Relaxed structures from a DFT study of one added water molecule (whole or as two hydroxyls) in amorphous In-Ga oxide (In:Ga = 1:5)

They can include metastable forms and reference structures, such as a clean host or a free molecule. Learned potentials proposed many of the starting structures, and made any amorphous part.

A periodic cell (Ga60H2In12O109), relaxed in r2SCAN:
183
Lattice="12.9709 0 0 0 12.9709 0 0 0 12.9709" pbc="T T T"
O 8.254 0.385 0.027
O 5.81 1.854 0.096
O 7.508 8.152 0.115
O 5.878 10.986 0.092
Ga 0.217 3.354 0.197
O 8.967 10.639 0.188
Ga 6.502 12.861 0.172
Ga 4.036 1.232 0.434
O 6.279 5.313 0.351
O 12.863 6.198 0.389
O 2.424 7.653 0.418
Ga 11.81 7.712 0.379
O 12.807 9.279 0.357
Ga 4.729 6.301 0.549
O 0.161 11.748 0.504
O 2.766 12.787 0.483
Ga 9.11 1.945 0.615
O 10.301 5.393 0.704
H 11.479 12.402 0.735
Ga 1.003 0.357 0.833
O 1.734 4.27 0.792
O 10.524 12.573 0.76
O 8.027 3.408 1.005
In 6.003 3.473 1.504
O 12.131 3.6 1.632
Ga 5.028 10.973 1.727
O 5.242 12.846 1.716
Ga 0.078 10.397 1.942
Ga 9.692 10.996 1.866
O 3.642 2.151 1.999
Ga 11.897 5.464 1.98
O 5.025 7.415 2.089
In 8.944 4.84 2.205
O 4.371 4.864 2.158
O 11.308 7.447 2.174
In 7.079 8.349 2.205
O 0.374 1.221 2.264
O 9.849 1.991 2.332
Ga 2.801 3.779 2.262
In 2.808 8.229 2.386
O 3.471 10.234 2.427
Ga 11.717 2.1 2.669
O 8.976 9.378 2.741
O 11.358 10.677 2.656
O 8.363 6.792 2.772
O 6.277 10.21 2.836
O 0.921 8.992 2.898
O 8.687 12.145 3.002
O 0.371 6.014 3.126
O 1.011 11.659 3.061
O 6.239 2.412 3.274
O 10.643 5.142 3.489
Ga 9.835 7.838 3.492
O 11.34 0.415 3.618
In 4.843 0.945 3.554
Ga 9.546 0.66 3.743
Ga 4.814 6.282 3.658
Ga 12.765 7.714 3.668
O 3.036 6.794 3.827
Ga 2.562 11.083 3.845
O 7.672 4.572 3.933
Ga 7.334 11.257 3.923
Ga 0.135 0.073 3.963
O 2.143 3.927 4.022
O 12.126 2.823 4.371
O 3.549 12.502 4.395
O 6.255 7.457 4.522
O 11.325 8.473 4.513
Ga 1.594 5.731 4.584
Ga 7.21 2.997 4.71
In 11.137 10.518 4.722
O 6.324 12.656 4.655
O 1.321 1.192 4.776
Ga 7.627 6.199 4.829
O 8.697 1.847 4.88
Ga 11.316 4.342 4.965
O 5.024 5.133 5.098
O 3.946 2.069 5.159
Ga 0.844 2.919 5.221
O 9.153 7.195 5.25
O 0.738 7.257 5.322
O 7.825 10.285 5.384
O 2.183 10.332 5.489
O 12.463 11.942 5.513
Ga 3.806 3.818 5.585
O 0.038 4.765 5.718
O 9.628 12.538 5.742
Ga 2.867 0.657 5.792
O 2.572 5.206 6.228
In 6.675 8.823 6.325
O 6.695 2.297 6.381
Ga 5.75 12.176 6.357
Ga 8.153 0.982 6.451
O 5.214 10.395 6.463
O 10.359 4.275 6.577
O 7.796 5.515 6.594
Ga 1.417 8.357 6.601
O 10.306 10.026 6.556
O 3.263 8.197 6.676
Ga 9.576 6.131 6.847
O 12.928 9.495 6.755
Ga 3.504 10.026 6.828
Ga 0.81 11.198 6.845
Ga 8.738 11.059 6.928
Ga 11.142 12.73 6.868
O 1.593 2.646 6.969
In 4.216 6.348 6.989
O 11.323 6.853 7.006
O 1.771 12.771 6.986
O 4.325 0.085 7.079
O 11.711 1.53 7.137
Ga 12.893 5.914 7.204
Ga 11.336 8.679 7.267
O 7.343 12.484 7.267
O 4.397 3.857 7.444
O 5.885 7.396 7.599
Ga 10.497 2.783 7.692
Ga 5.864 2.879 7.949
O 9.015 1.63 7.966
O 7.797 9.798 7.985
O 0.929 7.266 8.073
O 2.159 10.299 8.067
O 12.51 12.051 8.085
In 0.621 1.085 8.155
In 2.311 4.142 8.262
O 9.882 12.008 8.3
O 0.147 4.73 8.62
In 7.179 6.09 8.572
O 9.157 6.734 8.62
O 7.137 3.964 8.816
Ga 3.945 0.24 8.89
O 3.33 5.921 8.895
O 11.102 8.87 9.116
O 5.215 1.61 9.198
In 11.438 10.952 9.45
Ga 8.896 0.269 9.469
O 2.325 0.851 9.492
O 10.357 3.189 9.515
Ga 2.069 7.062 9.534
O 3.986 11.527 9.704
Ga 8.499 3.235 9.844
Ga 7.726 10.139 9.757
Ga 2.384 10.481 9.928
O 12.916 1.778 10.014
Ga 10.111 7.549 10.071
O 2.248 3.645 10.296
Ga 12.663 5.231 10.335
O 2.682 8.606 10.312
O 7.762 1.631 10.371
O 0.632 10.766 10.479
O 8.316 11.729 10.496
O 10.959 5.913 10.629
O 6.591 6.507 10.575
O 8.557 8.687 10.639
O 6.09 9.727 10.583
O 10.333 0.443 10.695
Ga 11.282 2.061 10.823
Ga 5.96 1.753 10.948
Ga 1.692 1.91 10.877
O 1.104 6.294 10.947
O 5.553 3.67 11.066
O 8.538 4.496 11.225
Ga 5.007 11.123 11.306
Ga 3.73 3.897 11.385
O 11.024 10.916 11.442
Ga 6.478 8.124 11.505
O 5.526 12.95 11.499
O 12.304 3.94 11.625
Ga 6.804 4.983 11.603
O 3.351 2.135 11.946
Ga 10.323 4.633 12.015
O 3.304 10.501 11.993
O 10.538 8.033 12.093
Ga 3.279 8.659 12.063
Ga 12.732 10.615 12.06
Ga 9.605 12.14 12.055
O 10.282 2.67 12.321
O 3.509 5.464 12.324
O 4.877 7.849 12.385
O 0.713 1.681 12.529
Ga 9.033 8.975 12.458
Ga 1.667 6.003 12.773
H 2.864 11.944 12.938

A periodic cell (Ga60H2In12O109), relaxed in HSE06:
183
Lattice="12.9709 0 0 0 12.9709 0 0 0 12.9709" pbc="T T T"
O 8.249 0.394 0.037
O 5.794 1.862 0.114
O 7.503 8.161 0.102
O 5.87 11.018 0.097
Ga 0.222 3.357 0.197
O 8.983 10.63 0.184
Ga 6.49 12.888 0.178
O 6.274 5.289 0.33
Ga 4.023 1.248 0.443
O 12.867 6.208 0.391
O 2.436 7.655 0.418
Ga 11.803 7.71 0.38
O 12.778 9.289 0.361
O 0.156 11.748 0.51
O 2.761 12.794 0.482
Ga 9.116 1.952 0.613
Ga 4.738 6.286 0.553
O 10.303 5.379 0.706
H 11.472 12.383 0.731
Ga 0.994 0.358 0.826
O 1.731 4.278 0.798
O 10.52 12.552 0.76
O 8.038 3.402 1.052
In 6.014 3.472 1.507
O 12.14 3.593 1.631
Ga 5.037 10.983 1.737
O 5.237 12.853 1.729
Ga 0.063 10.401 1.945
Ga 9.688 10.981 1.87
O 3.614 2.147 2.008
Ga 11.9 5.456 1.976
O 4.383 4.858 2.149
O 5.048 7.405 2.084
In 8.948 4.855 2.212
O 11.304 7.435 2.17
In 7.09 8.347 2.187
O 0.358 1.196 2.264
O 9.876 1.956 2.313
Ga 2.808 3.789 2.262
In 2.81 8.238 2.377
O 3.488 10.229 2.45
Ga 11.727 2.106 2.684
O 8.981 9.359 2.722
O 11.353 10.691 2.676
O 8.356 6.792 2.762
O 6.296 10.203 2.817
O 0.921 8.987 2.869
O 8.692 12.123 3.016
O 0.364 6.01 3.128
O 1 11.645 3.079
O 6.204 2.432 3.286
O 10.649 5.119 3.476
Ga 9.839 7.83 3.482
In 4.827 0.954 3.558
Ga 12.772 7.713 3.65
O 11.344 0.444 3.674
Ga 9.549 0.651 3.718
Ga 4.822 6.296 3.66
O 3.041 6.798 3.797
Ga 2.559 11.087 3.848
O 7.688 4.567 3.947
Ga 7.327 11.25 3.928
Ga 0.136 0.072 3.969
O 2.147 3.939 4.021
O 12.15 2.848 4.372
O 3.531 12.516 4.385
O 6.266 7.454 4.541
O 11.335 8.475 4.489
Ga 1.599 5.742 4.58
O 6.295 12.635 4.644
Ga 7.215 2.986 4.702
In 11.172 10.501 4.738
O 1.314 1.196 4.782
Ga 7.634 6.195 4.836
O 8.675 1.81 4.856
Ga 11.332 4.357 4.964
O 5.014 5.15 5.097
O 3.932 2.075 5.168
Ga 0.861 2.93 5.217
O 9.19 7.148 5.221
O 0.76 7.282 5.29
O 7.807 10.274 5.388
O 2.182 10.344 5.493
O 12.46 11.935 5.529
Ga 3.813 3.828 5.587
O 0.042 4.793 5.723
Ga 2.86 0.655 5.789
O 9.621 12.528 5.771
O 2.578 5.211 6.223
In 6.648 8.833 6.336
Ga 8.163 0.968 6.445
O 6.712 2.304 6.381
Ga 5.745 12.172 6.354
O 10.302 10.006 6.545
O 5.201 10.394 6.471
O 10.374 4.273 6.575
O 7.812 5.532 6.603
Ga 1.412 8.355 6.593
O 3.255 8.202 6.677
Ga 9.589 6.13 6.844
O 12.933 9.498 6.766
Ga 3.492 10.028 6.827
Ga 8.739 11.052 6.92
Ga 0.812 11.204 6.861
Ga 11.139 12.722 6.879
O 1.57 2.666 6.978
In 4.205 6.357 6.989
O 11.33 6.86 7.013
O 1.756 12.787 6.987
O 4.311 0.065 7.076
O 11.706 1.518 7.155
Ga 12.888 5.908 7.223
O 7.337 12.478 7.25
Ga 11.343 8.682 7.279
O 4.398 3.859 7.441
O 5.885 7.379 7.585
Ga 10.492 2.776 7.687
Ga 5.868 2.886 7.939
O 9.02 1.617 7.958
O 7.787 9.804 7.984
O 0.93 7.265 8.063
O 2.167 10.315 8.074
O 12.508 12.046 8.096
In 0.616 1.095 8.157
In 2.317 4.145 8.259
O 9.887 11.993 8.31
O 0.157 4.744 8.639
In 7.192 6.098 8.564
O 9.165 6.736 8.618
O 7.136 3.972 8.815
Ga 3.935 0.241 8.883
O 3.314 5.928 8.879
O 11.108 8.873 9.122
O 5.21 1.61 9.178
Ga 8.902 0.264 9.469
O 2.32 0.862 9.486
O 10.347 3.182 9.506
Ga 2.059 7.063 9.531
In 11.441 10.947 9.451
O 3.977 11.541 9.723
Ga 8.494 3.235 9.842
Ga 7.726 10.142 9.756
Ga 2.389 10.477 9.936
O 12.911 1.775 10.018
Ga 10.113 7.55 10.071
O 2.264 3.638 10.282
O 2.681 8.601 10.312
O 7.754 1.631 10.35
Ga 12.662 5.235 10.35
O 0.643 10.756 10.495
O 8.319 11.729 10.493
O 10.956 5.911 10.634
O 6.605 6.508 10.563
O 8.564 8.692 10.63
O 6.098 9.735 10.595
O 10.317 0.454 10.705
Ga 11.274 2.064 10.815
Ga 5.955 1.748 10.922
Ga 1.691 1.914 10.872
O 1.108 6.293 10.95
O 5.547 3.657 11.059
O 8.529 4.482 11.23
Ga 5.01 11.133 11.315
Ga 3.727 3.892 11.388
O 11.035 10.937 11.431
Ga 6.474 8.12 11.498
O 5.527 12.966 11.502
O 12.307 3.943 11.63
Ga 6.794 4.978 11.581
O 3.341 2.14 11.952
Ga 10.316 4.633 12.016
O 3.32 10.487 11.995
O 10.532 8.029 12.093
Ga 3.291 8.65 12.056
Ga 12.73 10.619 12.064
Ga 9.599 12.139 12.058
O 10.278 2.678 12.312
O 3.507 5.452 12.334
O 4.878 7.824 12.372
Ga 9.03 8.974 12.446
O 0.72 1.687 12.531
Ga 1.67 6.008 12.778
H 2.864 11.958 12.94

A periodic cell (Ga60H2In12O109), relaxed in r2SCAN:
183
Lattice="12.9709 0 0 0 12.9709 0 0 0 12.9709" pbc="T T T"
O 5.822 1.809 0.016
O 5.821 10.989 0.043
Ga 0.232 3.298 0.14
O 7.522 8.211 0.084
Ga 6.511 12.851 0.124
O 9.106 10.657 0.205
O 6.271 5.285 0.326
O 12.856 6.192 0.317
O 2.427 7.631 0.344
Ga 11.837 7.724 0.316
O 12.815 9.302 0.311
Ga 3.999 1.268 0.366
Ga 9.022 2.008 0.476
Ga 4.719 6.286 0.524
O 0.183 11.787 0.494
O 10.278 5.371 0.647
H 11.728 12.418 0.641
O 10.752 12.646 0.633
O 1.72 4.262 0.735
O 2.937 12.829 0.695
Ga 1.214 0.333 0.823
O 7.987 3.386 1.05
H 10.537 0.414 1.278
In 5.916 3.439 1.467
O 12.108 3.572 1.548
Ga 4.986 11.032 1.681
O 5.485 12.828 1.791
O 3.854 2.346 1.902
Ga 11.883 5.44 1.891
Ga 0.092 10.403 1.897
O 5.019 7.461 2.043
Ga 9.65 10.792 1.963
O 9.953 1.673 2.076
In 8.892 4.892 2.142
O 4.343 4.976 2.112
O 11.299 7.431 2.095
O 0.374 1.177 2.198
Ga 2.809 3.848 2.203
In 7.03 8.354 2.175
In 2.812 8.249 2.302
O 3.479 10.233 2.42
Ga 11.753 2.09 2.619
O 11.367 10.671 2.644
O 8.318 6.792 2.712
O 0.908 8.968 2.827
O 8.941 9.282 2.757
O 6.263 10.222 2.781
O 0.369 5.967 3.048
O 8.715 12.079 2.974
O 0.997 11.61 3.084
O 6.258 2.451 3.257
O 10.63 5.141 3.409
In 4.899 0.949 3.514
Ga 9.825 7.753 3.465
O 11.375 0.436 3.627
Ga 4.798 6.332 3.616
Ga 12.768 7.664 3.562
Ga 9.581 0.558 3.779
O 3.022 6.838 3.78
Ga 2.59 11.091 3.824
Ga 0.172 0.084 3.912
O 7.725 4.584 3.934
Ga 7.285 11.273 3.883
O 2.149 3.939 3.956
O 12.133 2.852 4.298
O 3.572 12.521 4.343
O 11.332 8.382 4.445
Ga 1.605 5.736 4.522
O 6.251 7.481 4.495
O 1.345 1.214 4.717
Ga 7.252 3.002 4.668
In 11.368 10.397 4.741
O 6.365 12.693 4.67
O 8.74 1.853 4.792
Ga 7.585 6.192 4.831
Ga 11.311 4.364 4.897
O 5.038 5.167 5.04
O 3.961 2.089 5.084
Ga 0.852 2.936 5.158
O 9.15 7.149 5.201
O 0.736 7.254 5.237
O 7.796 10.306 5.348
Ga 3.838 3.833 5.522
O 2.2 10.332 5.468
O 12.487 11.969 5.498
Ga 2.894 0.68 5.738
O 0.034 4.773 5.658
O 9.615 12.584 5.704
O 2.584 5.205 6.16
O 6.738 2.303 6.335
In 6.659 8.844 6.299
Ga 8.179 0.979 6.389
Ga 5.775 12.192 6.363
O 10.358 4.286 6.514
Ga 1.423 8.367 6.494
O 10.313 10.003 6.487
O 5.21 10.419 6.466
O 7.783 5.528 6.59
O 3.266 8.2 6.631
O 12.91 9.509 6.629
Ga 9.574 6.13 6.816
Ga 3.506 10.025 6.832
Ga 0.845 11.209 6.838
Ga 11.157 12.736 6.82
O 1.598 2.651 6.902
In 4.221 6.351 6.943
Ga 8.757 11.05 6.867
O 1.8 12.785 6.931
O 4.351 0.139 7.026
O 11.316 6.863 6.975
O 11.724 1.539 7.081
Ga 12.886 5.917 7.142
Ga 11.343 8.683 7.268
O 7.375 12.493 7.266
O 4.421 3.862 7.377
Ga 10.507 2.794 7.632
O 5.88 7.408 7.57
O 9.034 1.637 7.907
Ga 5.888 2.887 7.896
O 7.822 9.792 7.939
O 0.917 7.281 7.976
O 2.143 10.295 8.049
O 12.534 12.061 8.049
In 0.636 1.095 8.098
In 2.32 4.125 8.196
O 9.912 12.003 8.235
O 0.147 4.731 8.555
In 7.182 6.112 8.554
O 9.166 6.753 8.589
Ga 3.959 0.258 8.838
O 7.147 3.978 8.773
O 3.319 5.898 8.829
O 5.226 1.633 9.146
O 11.127 8.894 9.102
Ga 8.899 0.274 9.391
O 2.337 0.88 9.42
Ga 2.035 7.029 9.442
In 11.467 10.986 9.436
O 10.363 3.214 9.451
O 4.013 11.543 9.613
Ga 7.727 10.137 9.708
Ga 8.504 3.245 9.797
Ga 2.423 10.461 9.93
O 12.921 1.774 9.96
Ga 10.126 7.559 10.041
O 2.232 3.653 10.232
O 2.68 8.539 10.204
O 7.781 1.634 10.319
Ga 12.663 5.197 10.279
O 0.64 10.76 10.426
O 8.368 11.713 10.439
O 6.105 9.733 10.542
O 10.34 0.453 10.622
O 10.967 5.906 10.583
O 6.612 6.527 10.552
O 8.584 8.711 10.605
Ga 11.285 2.077 10.749
Ga 1.704 1.903 10.825
Ga 5.966 1.74 10.896
O 1.092 6.272 10.879
O 5.563 3.676 11.013
O 8.523 4.499 11.191
Ga 3.735 3.907 11.294
Ga 4.981 11.135 11.257
O 11.069 10.972 11.433
O 5.635 12.912 11.39
Ga 6.487 8.147 11.48
O 12.305 3.906 11.574
Ga 6.79 4.991 11.566
O 3.386 2.14 11.837
O 3.301 10.402 11.792
Ga 10.319 4.644 11.948
Ga 3.297 8.584 11.947
O 10.553 8.037 12.041
Ga 12.797 10.654 12.028
Ga 9.601 12.143 11.964
O 10.237 2.69 12.22
O 3.508 5.45 12.269
O 4.894 7.812 12.343
Ga 9.058 8.996 12.418
O 0.771 1.642 12.489
Ga 1.663 5.985 12.702
O 8.309 0.346 12.942

A periodic cell (Ga60H2In12O109), relaxed in HSE06:
183
Lattice="12.9709 0 0 0 12.9709 0 0 0 12.9709" pbc="T T T"
O 5.808 1.815 0.023
O 5.813 11.014 0.048
Ga 0.234 3.302 0.143
O 7.521 8.232 0.078
Ga 6.501 12.869 0.132
O 9.141 10.658 0.208
O 6.263 5.254 0.308
O 12.857 6.201 0.321
O 2.44 7.632 0.345
Ga 11.827 7.721 0.319
O 12.777 9.311 0.313
Ga 3.984 1.289 0.363
Ga 9.032 2.007 0.487
Ga 4.727 6.27 0.527
O 0.188 11.782 0.49
H 11.736 12.43 0.608
O 10.773 12.68 0.59
O 1.715 4.271 0.745
O 10.276 5.355 0.655
O 2.931 12.85 0.694
Ga 1.207 0.334 0.816
O 7.997 3.369 1.101
H 10.556 0.419 1.258
In 5.922 3.429 1.469
O 12.115 3.567 1.552
Ga 5.001 11.036 1.693
O 5.49 12.829 1.808
O 3.847 2.355 1.9
Ga 11.886 5.435 1.892
Ga 0.076 10.409 1.896
O 5.039 7.451 2.038
Ga 9.643 10.773 1.974
O 9.974 1.646 2.073
O 4.357 4.975 2.111
O 11.295 7.42 2.095
O 0.354 1.151 2.196
Ga 2.818 3.862 2.203
In 8.9 4.89 2.158
In 7.04 8.342 2.167
In 2.817 8.258 2.295
O 3.498 10.229 2.44
Ga 11.762 2.093 2.634
O 8.315 6.783 2.707
O 8.946 9.259 2.747
O 11.358 10.697 2.656
O 0.909 8.967 2.793
O 6.285 10.211 2.768
O 8.72 12.059 2.99
O 0.361 5.969 3.054
O 0.987 11.6 3.095
O 6.222 2.471 3.274
O 10.636 5.123 3.403
In 4.889 0.953 3.517
Ga 9.835 7.74 3.458
Ga 4.803 6.339 3.615
Ga 12.779 7.671 3.551
O 11.379 0.472 3.683
Ga 9.584 0.545 3.772
O 3.027 6.841 3.752
Ga 2.586 11.094 3.822
Ga 0.171 0.08 3.918
Ga 7.279 11.264 3.892
O 2.152 3.951 3.953
O 7.741 4.576 3.951
O 12.157 2.878 4.298
O 3.555 12.534 4.33
O 11.344 8.4 4.42
Ga 1.609 5.748 4.52
O 6.264 7.475 4.508
O 1.339 1.216 4.716
Ga 7.252 2.994 4.666
In 11.367 10.397 4.748
O 6.338 12.67 4.665
O 8.712 1.818 4.778
Ga 7.598 6.189 4.834
Ga 11.329 4.379 4.9
O 5.028 5.181 5.042
O 3.947 2.092 5.091
Ga 0.869 2.945 5.152
O 9.186 7.109 5.179
O 0.759 7.281 5.208
O 7.784 10.293 5.354
Ga 3.845 3.839 5.525
O 2.2 10.345 5.47
O 12.482 11.955 5.505
Ga 2.885 0.676 5.732
O 0.04 4.801 5.664
O 9.615 12.57 5.715
O 2.59 5.207 6.154
O 6.747 2.309 6.34
In 6.639 8.85 6.311
Ga 8.177 0.97 6.389
Ga 5.767 12.184 6.363
O 10.375 4.283 6.516
Ga 1.416 8.361 6.497
O 10.312 9.99 6.482
O 5.201 10.413 6.472
O 7.801 5.548 6.596
O 3.258 8.203 6.632
O 12.919 9.508 6.653
Ga 9.587 6.128 6.816
Ga 3.496 10.025 6.826
Ga 0.847 11.213 6.847
Ga 11.155 12.728 6.825
O 1.573 2.669 6.908
In 4.209 6.359 6.943
Ga 8.758 11.043 6.864
O 1.78 12.801 6.926
O 4.335 0.116 7.025
O 11.322 6.869 6.979
O 11.717 1.527 7.097
Ga 12.877 5.907 7.164
O 7.369 12.486 7.248
Ga 11.349 8.685 7.273
O 4.419 3.861 7.376
Ga 10.502 2.786 7.629
O 5.881 7.39 7.556
O 9.037 1.624 7.899
Ga 5.888 2.894 7.895
O 7.81 9.799 7.941
O 0.917 7.271 7.971
In 0.628 1.102 8.098
O 2.155 10.312 8.053
O 12.532 12.056 8.054
In 2.322 4.127 8.189
O 9.915 11.992 8.239
In 7.194 6.119 8.548
O 0.15 4.74 8.576
O 9.173 6.754 8.591
Ga 3.946 0.259 8.834
O 7.147 3.987 8.77
O 3.305 5.899 8.813
O 5.221 1.629 9.132
O 11.131 8.893 9.104
Ga 8.907 0.272 9.389
O 2.329 0.891 9.411
O 10.35 3.207 9.444
Ga 2.027 7.023 9.443
In 11.475 10.975 9.428
O 4.002 11.559 9.634
Ga 7.728 10.142 9.71
Ga 8.497 3.245 9.798
Ga 2.427 10.454 9.937
O 12.915 1.774 9.962
Ga 10.126 7.56 10.043
O 2.245 3.649 10.215
O 2.676 8.528 10.205
O 7.77 1.635 10.297
Ga 12.659 5.198 10.296
O 0.647 10.744 10.436
O 8.371 11.717 10.437
O 6.631 6.529 10.544
O 10.325 0.469 10.626
O 10.962 5.903 10.593
O 8.591 8.721 10.602
O 6.113 9.74 10.554
Ga 11.278 2.082 10.746
Ga 1.699 1.911 10.817
Ga 5.962 1.736 10.878
O 1.094 6.266 10.885
O 5.556 3.668 10.999
O 8.513 4.486 11.197
Ga 3.732 3.907 11.29
Ga 4.981 11.143 11.264
O 11.076 10.992 11.412
O 5.633 12.924 11.398
Ga 6.779 4.985 11.547
Ga 6.488 8.145 11.477
O 12.304 3.905 11.58
O 3.375 2.15 11.834
O 3.316 10.381 11.786
Ga 3.309 8.568 11.938
Ga 10.308 4.643 11.954
O 10.542 8.033 12.045
Ga 12.789 10.654 12.027
Ga 9.603 12.153 11.96
O 10.23 2.696 12.218
O 3.505 5.438 12.279
O 4.898 7.785 12.329
Ga 9.058 9.005 12.411
O 0.779 1.653 12.49
Ga 1.664 5.989 12.711
O 8.304 0.353 12.947
